Relaxed structures: P-6m2 MoC(10-10) on F-43m AlAs(110)

8 cells of MoC(10-10) on 3 of AlAs(110), with [0001] along [001]; the film is strained by +3.3% and +0.5% in the plane and −1.1% along its normal. The learned potential PET-MAD placed the film on the substrate, for up to three pairs of terminations. DFT then relaxed up to 6 Å on each side of the interface, with the rest of the substrate held and the rest of the film rigid, and the same atoms of each slab alone.

The interface (27 Al, 27 As, 40 C and 40 Mo atoms), relaxed in r2SCAN+rVV10:
134
Lattice="0 5.6672 0 -12.0219 0 0 0 0 43.2" pbc="T T F"
As -10.022 4.08 7.327
As -6.015 4.08 7.327
As -2.008 4.08 7.327
Al -8.018 5.238 8.006
Al -4.011 5.238 8.006
Al -0.003 5.238 8.006
Al -10.018 2.849 9.449
Al -6.01 2.849 9.449
Al -2.003 2.849 9.449
As -8.015 1.425 9.562
As -4.008 1.425 9.562
As -0.001 1.425 9.562
As -10.017 4.222 11.525
As -6.01 4.222 11.525
As -2.003 4.222 11.525
Al -12.02 5.653 11.565
Al -8.013 5.653 11.565
Al -4.006 5.653 11.565
As -8.015 1.417 13.548
As -4.007 1.417 13.548
As 0 1.417 13.548
Al -10.018 2.834 13.548
Al -6.011 2.834 13.548
Al -2.004 2.834 13.548
Al -8.015 0 15.552
Al -4.007 0 15.552
Al 0 0 15.552
As -10.018 4.25 15.552
As -6.011 4.25 15.552
As -2.004 4.25 15.552
As -8.015 1.417 17.555
As -4.007 1.417 17.555
As 0 1.417 17.555
Al -10.018 2.834 17.555
Al -6.011 2.834 17.555
Al -2.004 2.834 17.555
As -10.017 4.285 19.53
Al -8.007 5.652 19.542
Al -0.006 5.652 19.542
As -5.995 4.232 19.583
As -2.018 4.232 19.583
Al -4.006 5.655 19.553
As -11.965 1.519 21.446
As -8.069 1.519 21.446
Al -5.96 2.712 21.527
Al -2.052 2.712 21.528
As -4.006 1.249 21.643
Al -10.017 2.962 21.572
As -6.267 4.199 23.443
As -1.743 4.199 23.443
Al -7.886 0.374 23.533
Al -0.124 0.374 23.533
As -10.016 4.523 23.541
Al -4.005 5.392 23.664
C -4.005 0.827 25.307
C -7.072 0.881 25.285
C -0.937 0.881 25.285
C -10.016 3.729 25.333
C -6.949 3.698 25.282
C -1.061 3.698 25.282
C -10.015 0.928 25.469
C -4.005 3.669 25.483
Mo -11.516 2.253 26.033
Mo -8.515 2.253 26.033
Mo -5.494 2.259 26.018
Mo -2.516 2.259 26.018
Mo -11.506 5.113 26.066
Mo -8.525 5.113 26.066
Mo -5.501 5.092 26.063
Mo -2.508 5.092 26.063
C -5.508 0.849 27.688
C -2.501 0.849 27.689
C -11.522 0.856 27.707
C -8.508 0.856 27.707
C -11.522 3.684 27.7
C -8.509 3.684 27.7
C -5.508 3.673 27.709
C -2.501 3.673 27.709
Mo -10.015 2.265 28.509
Mo -7.009 2.266 28.509
Mo -4.004 2.264 28.502
Mo -0.999 2.266 28.509
Mo -10.015 5.097 28.513
Mo -7.011 5.098 28.511
Mo -4.004 5.1 28.513
Mo -0.998 5.098 28.511
C -10.015 0.847 30.177
C -7.009 0.847 30.177
C -4.004 0.847 30.177
C -0.998 0.847 30.177
C -10.015 3.681 30.177
C -7.009 3.681 30.177
C -4.004 3.681 30.177
C -0.998 3.681 30.177
Mo -11.519 2.267 30.998
Mo -8.514 2.267 30.998
Mo -5.508 2.267 30.998
Mo -2.503 2.267 30.998
Mo -11.519 5.101 30.998
Mo -8.514 5.101 30.998
Mo -5.508 5.101 30.998
Mo -2.503 5.101 30.998
C -11.519 0.849 32.665
C -8.514 0.849 32.665
C -5.508 0.849 32.665
C -2.503 0.849 32.665
C -11.519 3.682 32.665
C -8.514 3.682 32.665
C -5.508 3.682 32.665
C -2.503 3.682 32.665
Mo -10.016 2.269 33.494
Mo -7.01 2.269 33.494
Mo -4.005 2.269 33.494
Mo -0.999 2.269 33.494
Mo -10.016 5.103 33.494
Mo -7.01 5.103 33.494
Mo -4.005 5.103 33.494
Mo -0.999 5.103 33.494
C -10.018 0.847 35.225
C -7.012 0.847 35.225
C -4.007 0.847 35.225
C -1.001 0.847 35.225
C -10.018 3.68 35.225
C -7.012 3.68 35.225
C -4.007 3.68 35.225
C -1.001 3.68 35.225
Mo -11.52 2.267 35.878
Mo -8.515 2.267 35.878
Mo -5.509 2.267 35.878
Mo -2.504 2.267 35.878
Mo -11.52 5.1 35.878
Mo -8.515 5.1 35.878
Mo -5.509 5.1 35.878
Mo -2.504 5.1 35.878

The strained slab of P-6m2 MoC(10-10) alone (40 C and 40 Mo atoms), relaxed in r2SCAN+rVV10:
80
Lattice="0 5.6672 0 -12.0219 0 0 0 0 24" pbc="T T F"
C -10.011 0.838 6.779
C -7.005 0.838 6.779
C -4 0.838 6.779
C -0.995 0.838 6.779
C -10.011 3.671 6.779
C -7.005 3.671 6.779
C -4 3.671 6.779
C -0.995 3.671 6.779
Mo -11.514 2.255 7.327
Mo -8.508 2.255 7.327
Mo -5.503 2.255 7.327
Mo -2.498 2.255 7.327
Mo -11.514 5.088 7.327
Mo -8.508 5.088 7.327
Mo -5.503 5.088 7.327
Mo -2.498 5.088 7.327
C -11.514 0.838 9.031
C -8.508 0.838 9.031
C -5.503 0.838 9.031
C -2.497 0.838 9.031
C -11.514 3.671 9.031
C -8.508 3.671 9.031
C -5.503 3.671 9.031
C -2.497 3.671 9.031
Mo -10.011 2.255 9.823
Mo -7.005 2.255 9.823
Mo -4 2.255 9.823
Mo -0.994 2.255 9.823
Mo -10.011 5.088 9.823
Mo -7.005 5.088 9.823
Mo -4 5.088 9.823
Mo -0.994 5.088 9.823
C -10.01 0.837 11.488
C -7.005 0.837 11.488
C -3.999 0.837 11.488
C -0.994 0.837 11.488
C -10.01 3.67 11.488
C -7.005 3.67 11.488
C -3.999 3.67 11.488
C -0.994 3.67 11.488
Mo -11.515 2.257 12.31
Mo -8.509 2.257 12.31
Mo -5.504 2.257 12.31
Mo -2.498 2.257 12.31
Mo -11.515 5.09 12.31
Mo -8.509 5.09 12.31
Mo -5.504 5.09 12.31
Mo -2.498 5.09 12.31
C -11.515 0.838 13.977
C -8.509 0.838 13.977
C -5.504 0.838 13.977
C -2.498 0.838 13.977
C -11.515 3.672 13.977
C -8.509 3.672 13.977
C -5.504 3.672 13.977
C -2.498 3.672 13.977
Mo -10.011 2.259 14.806
Mo -7.006 2.259 14.806
Mo -4 2.259 14.806
Mo -0.995 2.259 14.806
Mo -10.011 5.093 14.806
Mo -7.006 5.093 14.806
Mo -4 5.093 14.806
Mo -0.995 5.093 14.806
C -10.013 0.836 16.537
C -7.008 0.836 16.537
C -4.002 0.836 16.537
C -0.997 0.836 16.537
C -10.013 3.67 16.537
C -7.008 3.67 16.537
C -4.002 3.67 16.537
C -0.997 3.67 16.537
Mo -11.516 2.256 17.189
Mo -8.51 2.256 17.189
Mo -5.505 2.256 17.189
Mo -2.499 2.256 17.189
Mo -11.516 5.09 17.189
Mo -8.51 5.09 17.189
Mo -5.505 5.09 17.189
Mo -2.499 5.09 17.189
